Relaxed structures from a DFT study of Sn on Ge's site at the perfect screw dislocation in Ge (Fd-3m)

They can include metastable forms and reference structures, such as a clean host or a free molecule. Learned potentials proposed many of the starting structures, and made any amorphous part.

The defect in the dipole's cell (Ge575Sn, charge -2), relaxed in r2SCAN:
576
Lattice="21.2816 -19.7002 2.0054 20.7081 19.7002 -2.014 0 0 16.0607" pbc="T T T"
Ge 30.172 10.255 -1.002
Ge 27.836 9.488 -0.769
Ge 13.867 6.899 -0.659
Ge 13.875 9.357 -0.723
Ge 25.521 6.198 -0.558
Ge 16.191 10.202 -0.582
Ge 23.175 10.288 -0.562
Ge 16.191 12.662 -0.552
Ge 25.49 13.595 -0.602
Ge 18.555 6.135 -0.486
Ge 20.868 6.982 -0.473
Ge 20.86 9.442 -0.517
Ge 23.171 12.749 -0.511
Ge 18.505 13.506 -0.469
Ge 18.586 3.678 -0.337
Ge 18.484 15.965 -0.33
Ge 20.787 16.823 -0.307
Ge 20.718 19.278 -0.052
Ge 16.446 0.376 -0.034
Ge 40.812 0.402 0.006
Ge 14.188 -0.478 0.051
Ge 5.838 0.481 0.1
Ge 30.074 0.549 0.307
Ge 25.72 -3.669 0.379
Ge 14.116 -2.941 0.367
Ge 5.71 2.926 0.378
Ge 36.067 3.618 0.395
Ge 28.024 -2.821 0.509
Ge 33.754 2.749 0.532
Ge 8.043 3.672 0.622
Ge 11.826 -6.296 0.742
Ge 11.837 -3.876 0.658
Ge 8.047 6.151 0.729
Ge 30.458 -6.973 0.861
Ge 31.35 6.973 0.886
Ge 10.361 9.419 1.005
Ge 31.357 9.431 0.955
Ge 9.472 -6.987 1.083
Ge 10.362 6.952 1.087
Ge 32.786 -6.198 1.207
Ge 32.833 -3.735 1.224
Ge 28.992 6.29 1.218
Ge 12.698 10.192 1.237
Ge 28.977 3.873 1.3
Ge 26.676 10.294 1.291
Ge 7.067 -2.767 1.44
Ge 12.752 2.794 1.404
Ge 15.052 6.101 1.399
Ge 17.365 9.398 1.444
Ge 24.35 9.474 1.428
Ge 26.677 12.762 1.352
Ge 15.018 13.478 1.444
Ge 22.042 6.167 1.542
Ge 17.371 6.939 1.494
Ge 24.356 7.015 1.461
Ge 19.681 10.242 1.49
Ge 19.673 12.701 1.533
Ge 21.986 13.548 1.522
Ge 4.756 -3.636 1.571
Ge 35.137 -2.95 1.563
Ge 26.704 2.926 1.594
Ge 15.071 3.64 1.556
Ge 10.753 -0.57 1.674
Ge 19.76 2.856 1.705
Ge 22.065 3.707 1.683
Ge 21.955 16.005 1.669
Ge 34.974 -0.503 1.874
Ge 26.631 0.462 1.91
Ge 17.54 -0.456 2.034
Ge 24.374 -0.396 1.991
Ge 2.292 0.44 1.992
Ge 12.97 0.368 1.968
Ge 19.84 0.402 1.981
Ge 37.294 0.368 1.989
Ge 6.967 -0.338 2.133
Ge 20.039 -16.843 2.273
Ge 22.342 -15.986 2.293
Ge 22.231 -3.698 2.292
Ge 17.592 -2.913 2.269
Ge 24.534 -2.844 2.332
Ge 22.317 -13.529 2.43
Ge 19.953 -7.002 2.432
Ge 22.266 -6.156 2.442
Ge 15.287 -3.759 2.376
Ge 37.254 2.821 2.352
Ge 4.541 3.745 2.39
Ge 17.653 -12.768 2.475
Ge 24.63 -12.688 2.51
Ge 17.646 -10.307 2.525
Ge 24.625 -10.231 2.538
Ge 19.962 -9.462 2.477
Ge 15.3 -6.215 2.519
Ge 15.333 -13.613 2.569
Ge 26.939 -6.939 2.61
Ge 29.186 -3.679 2.625
Ge 10.625 -2.899 2.603
Ge 12.983 -9.499 2.733
Ge 26.939 -9.392 2.678
Ge 12.988 -7.048 2.737
Ge 32.542 3.642 2.671
Ge 29.268 -6.139 2.798
Ge 9.198 3.007 2.756
Ge 32.542 6.108 2.815
Ge 9.1 0.597 3.049
Ge 30.081 0.637 2.963
Ge 30.175 10.268 3.019
Ge 33.983 -7.053 3.235
Ge 8.301 -6.125 3.16
Ge 30.181 3.042 3.23
Ge 11.549 6.111 3.165
Ge 8.318 -3.654 3.287
Sn 31.607 -2.861 3.35
Ge 11.549 3.641 3.316
Ge 27.843 7.024 3.295
Ge 13.867 9.394 3.299
Ge 27.844 9.484 3.279
Ge 13.873 6.928 3.363
Ge 16.192 10.21 3.434
Ge 25.485 13.582 3.4
Ge 18.547 6.127 3.527
Ge 25.522 6.203 3.466
Ge 20.862 6.975 3.538
Ge 20.856 9.434 3.495
Ge 23.172 10.279 3.451
Ge 16.186 12.668 3.464
Ge 23.168 12.739 3.501
Ge 18.5 13.514 3.549
Ge 36.286 -3.764 3.587
Ge 3.549 -2.835 3.638
Ge 16.264 2.814 3.622
Ge 25.538 3.747 3.597
Ge 38.593 -2.915 3.698
Ge 23.236 2.893 3.714
Ge 18.574 3.667 3.674
Ge 18.477 15.975 3.689
Ge 20.781 16.827 3.711
Ge 38.535 -0.456 3.939
Ge 27.959 -0.34 3.862
Ge 3.381 -0.39 3.99
Ge 21.003 -0.422 4.019
Ge 16.307 0.368 3.987
Ge 23.286 0.439 3.989
Ge 33.983 0.396 4.018
Ge 40.836 0.402 3.992
Ge 20.696 19.28 3.991
Ge 13.988 -0.495 4.1
Ge 5.636 0.467 4.081
Ge 23.52 -16.806 4.274
Ge 18.86 -16.033 4.315
Ge 18.761 -3.732 4.293
Ge 21.065 -2.877 4.269
Ge 21.146 -12.723 4.448
Ge 18.788 -6.19 4.433
Ge 25.719 -3.638 4.416
Ge 14.114 -2.943 4.381
Ge 31.745 -0.436 4.398
Ge 5.707 2.927 4.394
Ge 36.076 3.656 4.423
Ge 18.83 -13.571 4.461
Ge 25.806 -13.499 4.522
Ge 21.138 -10.261 4.488
Ge 16.478 -9.491 4.548
Ge 23.456 -9.418 4.531
Ge 16.474 -7.032 4.514
Ge 23.45 -6.955 4.477
Ge 28.03 -2.779 4.526
Ge 14.163 -12.789 4.626
Ge 25.768 -6.107 4.571
Ge 11.782 -3.689 4.635
Ge 33.766 2.813 4.582
Ge 28.129 -12.685 4.692
Ge 14.163 -10.334 4.69
Ge 28.129 -10.228 4.702
Ge 11.781 -6.168 4.744
Ge 7.986 3.859 4.677
Ge 8.001 6.279 4.759
Ge 30.464 -6.977 4.884
Ge 31.357 6.953 4.892
Ge 30.459 -9.441 4.958
Ge 10.366 9.428 5.021
Ge 31.354 9.417 4.966
Ge 9.466 -6.969 5.109
Ge 10.357 6.967 5.095
Ge 32.83 -6.317 5.245
Ge 29.039 6.158 5.256
Ge 12.7 10.193 5.29
Ge 26.658 10.319 5.305
Ge 32.896 -3.907 5.395
Ge 7.075 -2.808 5.42
Ge 12.763 2.755 5.449
Ge 29.035 3.681 5.369
Ge 15.051 6.085 5.411
Ge 24.344 9.473 5.444
Ge 26.66 12.774 5.371
Ge 17.37 6.933 5.51
Ge 24.347 7.013 5.478
Ge 17.366 9.395 5.457
Ge 19.684 10.241 5.503
Ge 19.678 12.702 5.544
Ge 15.022 13.476 5.47
Ge 21.994 13.551 5.534
Ge 4.761 -3.657 5.572
Ge 35.149 -2.947 5.619
Ge 26.706 2.924 5.612
Ge 15.079 3.618 5.574
Ge 22.034 6.17 5.556
Ge 9.068 0.552 5.691
Ge 19.753 2.856 5.716
Ge 22.058 3.712 5.694
Ge 21.966 16.012 5.679
Ge 35.19 -0.482 5.927
Ge 26.83 0.476 5.894
Ge 17.534 -0.46 5.999
Ge 6.852 -0.385 5.996
Ge 24.511 -0.387 6.003
Ge 19.816 0.401 5.969
Ge 37.445 0.375 6.011
Ge 12.855 0.323 6.13
Ge 2.287 0.438 6.06
Ge 20.046 -16.845 6.283
Ge 22.35 -15.993 6.304
Ge 22.236 -3.688 6.316
Ge 17.584 -2.914 6.275
Ge 22.326 -13.533 6.444
Ge 15.282 -3.764 6.395
Ge 24.541 -2.835 6.367
Ge 37.278 2.822 6.358
Ge 4.538 3.744 6.403
Ge 17.66 -12.751 6.494
Ge 24.64 -12.687 6.526
Ge 17.653 -10.294 6.542
Ge 19.968 -9.452 6.495
Ge 19.959 -6.993 6.452
Ge 15.299 -6.221 6.526
Ge 22.273 -6.147 6.46
Ge 15.344 -13.587 6.597
Ge 24.632 -10.23 6.553
Ge 26.95 -6.947 6.619
Ge 9.198 2.877 6.622
Ge 12.977 -9.499 6.717
Ge 26.957 -9.413 6.686
Ge 12.978 -7.039 6.701
Ge 29.278 -3.659 6.656
Ge 32.51 3.639 6.715
Ge 29.275 -6.128 6.818
Ge 10.626 -3.025 6.766
Ge 32.523 6.111 6.841
Ge 31.733 -0.603 6.996
Ge 30.172 10.254 7.029
Ge 10.725 -0.615 7.059
Ge 8.28 -6.123 7.184
Ge 11.529 6.103 7.173
Ge 33.984 -7.055 7.311
Ge 8.278 -3.656 7.333
Ge 31.628 -3.023 7.252
Ge 11.509 3.63 7.298
Ge 27.832 7.036 7.261
Ge 13.879 9.347 7.311
Ge 27.837 9.486 7.264
Ge 30.2 2.885 7.396
Ge 13.869 6.891 7.374
Ge 16.193 10.2 7.45
Ge 25.49 13.595 7.428
Ge 18.555 6.134 7.544
Ge 25.521 6.197 7.474
Ge 20.86 9.441 7.513
Ge 23.176 10.288 7.468
Ge 16.194 12.66 7.48
Ge 23.171 12.748 7.519
Ge 36.308 -3.766 7.615
Ge 3.571 -2.839 7.644
Ge 16.282 2.821 7.648
Ge 25.532 3.74 7.617
Ge 20.868 6.981 7.557
Ge 18.507 13.505 7.563
Ge 38.603 -2.912 7.732
Ge 23.226 2.893 7.721
Ge 18.585 3.677 7.692
Ge 18.493 15.964 7.705
Ge 20.793 16.823 7.724
Ge 33.871 0.328 7.884
Ge 38.536 -0.457 8.008
Ge 3.522 -0.389 8.012
Ge 20.978 -0.422 8.008
Ge 27.853 -0.385 8.024
Ge 16.445 0.375 7.996
Ge 23.278 0.436 7.955
Ge 40.816 0.405 8.036
Ge 20.721 19.278 7.979
Ge 14.187 -0.479 8.082
Ge 5.838 0.481 8.13
Ge 23.514 -16.804 8.3
Ge 18.874 -16.022 8.328
Ge 18.75 -3.727 8.307
Ge 21.054 -2.876 8.284
Ge 30.065 0.561 8.342
Ge 18.779 -6.187 8.448
Ge 25.75 -3.661 8.424
Ge 14.114 -2.942 8.397
Ge 5.709 2.926 8.408
Ge 36.072 3.623 8.426
Ge 18.84 -13.564 8.473
Ge 25.809 -13.498 8.546
Ge 21.153 -12.719 8.459
Ge 21.143 -10.261 8.5
Ge 23.459 -9.418 8.544
Ge 16.465 -7.032 8.531
Ge 23.451 -6.959 8.492
Ge 14.147 -12.776 8.646
Ge 16.472 -9.491 8.566
Ge 25.77 -6.122 8.584
Ge 28.07 -2.814 8.57
Ge 33.761 2.756 8.565
Ge 14.145 -10.308 8.705
Ge 28.127 -10.208 8.748
Ge 11.836 -3.877 8.688
Ge 8.042 3.671 8.652
Ge 28.123 -12.662 8.758
Ge 11.825 -6.297 8.773
Ge 8.047 6.15 8.758
Ge 30.464 -6.969 8.896
Ge 31.35 6.971 8.917
Ge 30.465 -9.436 8.977
Ge 10.362 9.417 9.034
Ge 31.357 9.43 8.986
Ge 9.471 -6.987 9.113
Ge 10.362 6.95 9.117
Ge 32.78 -6.168 9.257
Ge 28.985 3.862 9.34
Ge 28.995 6.282 9.255
Ge 12.7 10.186 9.265
Ge 26.676 10.294 9.323
Ge 32.786 -3.686 9.373
Ge 12.752 2.793 9.435
Ge 15.055 6.094 9.43
Ge 26.677 12.762 9.382
Ge 7.068 -2.767 9.469
Ge 17.372 6.937 9.525
Ge 24.356 7.014 9.492
Ge 17.367 9.396 9.474
Ge 24.35 9.474 9.458
Ge 19.683 10.241 9.52
Ge 15.018 13.478 9.474
Ge 4.757 -3.636 9.6
Ge 35.121 -2.945 9.616
Ge 26.706 2.923 9.625
Ge 15.071 3.635 9.587
Ge 22.042 6.167 9.573
Ge 19.676 12.699 9.563
Ge 21.988 13.547 9.552
Ge 10.752 -0.571 9.703
Ge 19.759 2.856 9.736
Ge 22.064 3.708 9.714
Ge 21.962 16.005 9.699
Ge 34.997 -0.5 9.908
Ge 26.632 0.459 9.939
Ge 24.375 -0.396 10.022
Ge 2.293 0.441 10.022
Ge 12.969 0.367 9.998
Ge 19.839 0.402 10.011
Ge 37.309 0.372 10.02
Ge 17.538 -0.456 10.065
Ge 6.966 -0.339 10.163
Ge 20.042 -16.84 10.304
Ge 22.345 -15.983 10.324
Ge 22.235 -3.698 10.322
Ge 17.588 -2.913 10.299
Ge 15.284 -3.759 10.406
Ge 24.539 -2.844 10.363
Ge 37.257 2.822 10.383
Ge 4.542 3.745 10.42
Ge 22.321 -13.524 10.461
Ge 17.655 -12.766 10.506
Ge 24.635 -12.681 10.541
Ge 19.964 -9.46 10.507
Ge 19.954 -7.001 10.462
Ge 15.299 -6.215 10.55
Ge 22.267 -6.155 10.472
Ge 15.336 -13.609 10.6
Ge 17.648 -10.305 10.555
Ge 24.634 -10.222 10.569
Ge 26.956 -6.919 10.642
Ge 10.624 -2.899 10.634
Ge 26.95 -9.378 10.708
Ge 29.314 -3.649 10.707
Ge 32.544 3.641 10.7
Ge 12.983 -9.5 10.764
Ge 12.987 -7.049 10.768
Ge 29.295 -6.122 10.838
Ge 9.198 3.007 10.786
Ge 32.542 6.107 10.847
Ge 30.091 0.604 10.973
Ge 30.175 10.267 11.049
Ge 9.1 0.597 11.079
Ge 8.3 -6.125 11.19
Ge 11.549 6.109 11.195
Ge 33.985 -7.06 11.261
Ge 8.318 -3.653 11.317
Ge 30.195 3.012 11.266
Ge 11.548 3.64 11.347
Ge 27.843 7.023 11.326
Ge 13.871 9.386 11.324
Ge 27.844 9.483 11.31
Ge 31.625 -2.891 11.387
Ge 13.874 6.923 11.391
Ge 25.486 13.584 11.43
Ge 25.522 6.202 11.497
Ge 20.857 9.434 11.526
Ge 16.194 10.208 11.463
Ge 23.172 10.279 11.482
Ge 16.188 12.666 11.492
Ge 23.169 12.739 11.531
Ge 36.293 -3.764 11.619
Ge 25.538 3.745 11.627
Ge 18.547 6.127 11.558
Ge 20.862 6.975 11.568
Ge 18.502 13.513 11.577
Ge 38.599 -2.915 11.73
Ge 3.554 -2.835 11.668
Ge 16.264 2.814 11.654
Ge 23.235 2.893 11.744
Ge 18.574 3.667 11.705
Ge 18.488 15.974 11.715
Ge 20.788 16.827 11.74
Ge 27.963 -0.341 11.892
Ge 38.542 -0.456 11.97
Ge 3.381 -0.39 12.02
Ge 21.003 -0.422 12.049
Ge 16.306 0.367 12.019
Ge 23.286 0.439 12.019
Ge 33.972 0.367 12.035
Ge 40.84 0.402 12.024
Ge 20.697 19.279 12.023
Ge 13.988 -0.495 12.131
Ge 5.637 0.467 12.112
Ge 23.52 -16.805 12.305
Ge 18.862 -16.03 12.347
Ge 18.758 -3.733 12.322
Ge 21.062 -2.877 12.296
Ge 31.753 -0.568 12.331
Ge 25.74 -3.641 12.436
Ge 14.113 -2.942 12.412
Ge 5.708 2.927 12.424
Ge 18.832 -13.57 12.491
Ge 21.147 -12.721 12.479
Ge 21.139 -10.26 12.517
Ge 16.473 -7.033 12.544
Ge 23.451 -6.954 12.506
Ge 18.786 -6.191 12.463
Ge 36.064 3.639 12.454
Ge 25.806 -13.499 12.552
Ge 16.477 -9.492 12.579
Ge 23.458 -9.417 12.56
Ge 25.77 -6.108 12.601
Ge 28.057 -2.776 12.557
Ge 33.748 2.79 12.613
Ge 14.162 -12.791 12.657
Ge 28.128 -12.685 12.721
Ge 14.163 -10.335 12.721
Ge 28.13 -10.228 12.732
Ge 11.781 -3.689 12.666
Ge 7.986 3.859 12.707
Ge 11.78 -6.168 12.775
Ge 8.001 6.278 12.789
Ge 30.467 -6.988 12.914
Ge 31.355 6.952 12.922
Ge 30.46 -9.448 12.989
Ge 31.354 9.416 12.996
Ge 9.466 -6.969 13.139
Ge 10.357 6.965 13.126
Ge 10.365 9.425 13.051
Ge 32.824 -6.303 13.252
Ge 32.843 -3.881 13.313
Ge 29.039 6.152 13.284
Ge 12.7 10.193 13.305
Ge 26.657 10.321 13.334
Ge 29.038 3.673 13.396
Ge 15.051 6.086 13.442
Ge 26.66 12.776 13.401
Ge 7.076 -2.807 13.451
Ge 12.764 2.755 13.48
Ge 17.37 6.933 13.541
Ge 24.346 7.014 13.508
Ge 17.366 9.396 13.488
Ge 24.344 9.473 13.475
Ge 19.684 10.241 13.533
Ge 15.021 13.476 13.495
Ge 4.762 -3.656 13.603
Ge 35.121 -2.949 13.626
Ge 26.706 2.924 13.642
Ge 15.079 3.619 13.606
Ge 22.033 6.17 13.586
Ge 19.678 12.702 13.574
Ge 21.994 13.552 13.564
Ge 9.069 0.553 13.722
Ge 19.752 2.857 13.747
Ge 22.057 3.712 13.724
Ge 21.967 16.012 13.711
Ge 35.187 -0.489 13.949
Ge 26.831 0.476 13.924
Ge 17.534 -0.46 14.03
Ge 6.853 -0.384 14.027
Ge 24.512 -0.388 14.031
Ge 19.816 0.401 13.999
Ge 37.443 0.37 14.039
Ge 2.288 0.437 14.091
Ge 12.855 0.324 14.162
Ge 20.047 -16.845 14.314
Ge 22.35 -15.994 14.335
Ge 22.234 -3.69 14.336
Ge 17.584 -2.914 14.305
Ge 15.282 -3.765 14.425
Ge 24.54 -2.838 14.38
Ge 37.275 2.816 14.389
Ge 4.539 3.743 14.433
Ge 22.325 -13.534 14.474
Ge 17.655 -12.759 14.524
Ge 19.965 -9.455 14.525
Ge 19.957 -6.996 14.481
Ge 22.271 -6.149 14.488
Ge 15.337 -13.6 14.627
Ge 24.639 -12.689 14.556
Ge 17.649 -10.299 14.572
Ge 24.631 -10.232 14.583
Ge 26.947 -6.952 14.649
Ge 15.299 -6.221 14.557
Ge 12.976 -9.5 14.747
Ge 26.956 -9.418 14.716
Ge 12.978 -7.04 14.731
Ge 29.271 -3.666 14.685
Ge 9.198 2.878 14.652
Ge 32.503 3.636 14.745
Ge 29.272 -6.135 14.843
Ge 10.626 -3.024 14.797
Ge 32.521 6.108 14.871
Ge 31.723 -0.614 14.977
Ge 10.726 -0.614 15.09
Ge 8.28 -6.122 15.215
Ge 31.628 -3.031 15.219
Ge 11.529 6.104 15.203
Ge 33.985 -7.055 15.317
Ge 11.509 3.632 15.329
Ge 27.83 7.039 15.286
Ge 8.279 -3.655 15.364
Ge 30.196 2.878 15.428
Ge 36.307 -3.766 15.62
Ge 25.531 3.741 15.645
Ge 38.603 -2.913 15.747
Ge 3.571 -2.839 15.675
Ge 16.282 2.823 15.679
Ge 23.226 2.893 15.75
Ge 33.856 0.319 15.897
Ge 38.53 -0.46 16.038
Ge 3.523 -0.389 16.043
Ge 20.979 -0.422 16.037
Ge 23.279 0.436 15.984
Ge 27.852 -0.383 16.056
Ge 23.514 -16.804 16.331
Ge 18.753 -3.728 16.335
Ge 21.058 -2.877 16.31
Ge 18.87 -16.026 16.357
Ge 18.837 -13.568 16.503
Ge 21.15 -12.723 16.489
Ge 21.139 -10.265 16.53
Ge 23.445 -6.964 16.521
Ge 18.779 -6.188 16.477
Ge 25.808 -13.499 16.576
Ge 16.471 -9.493 16.596
Ge 23.455 -9.423 16.574
Ge 16.465 -7.033 16.561
Ge 25.763 -6.13 16.612
Ge 14.145 -12.779 16.676
Ge 14.145 -10.311 16.735
Ge 28.123 -12.665 16.788
Ge 28.125 -10.212 16.779
Ge 30.462 -9.439 17.007
